Relaxed structures from a DFT study of gaseous SiF(NMe2); name: (dimethylamido)fluorosilicon

They can include metastable forms and fragments. An ion may have rearranged or come apart. Learned potentials proposed many of the starting structures.

The neutral form of SiF(NMe2) (2 C, 1 F, 6 H, 1 N and 1 Si atoms, singlet), relaxed in ωB97X-D3(BJ):
11
pbc="F F F"
Si 0.525 1.776 -0.905
F 1.43 2.383 0.308
C 0.396 -0.231 1.096
N 0.053 0.29 -0.217
C -0.796 -0.601 -0.993
H 0.933 -1.182 1.005
H -0.508 -0.408 1.689
H 1.029 0.48 1.625
H -1.745 -0.787 -0.478
H -1.016 -0.154 -1.967
H -0.302 -1.565 -1.162

The cation of SiF(NMe2) (2 C, 1 F, 6 H, 1 N and 1 Si atoms, charge +1, doublet), relaxed in ωB97X-D3(BJ):
11
pbc="F F F"
Si 0.57 1.707 -0.756
F 1.481 2.59 0.15
C 0.393 -0.259 1.134
N 0.043 0.26 -0.206
C -0.818 -0.616 -1.025
H 0.923 -1.205 1.014
H -0.527 -0.416 1.699
H 1.03 0.446 1.669
H -1.76 -0.779 -0.501
H -1.024 -0.158 -1.995
H -0.311 -1.569 -1.182
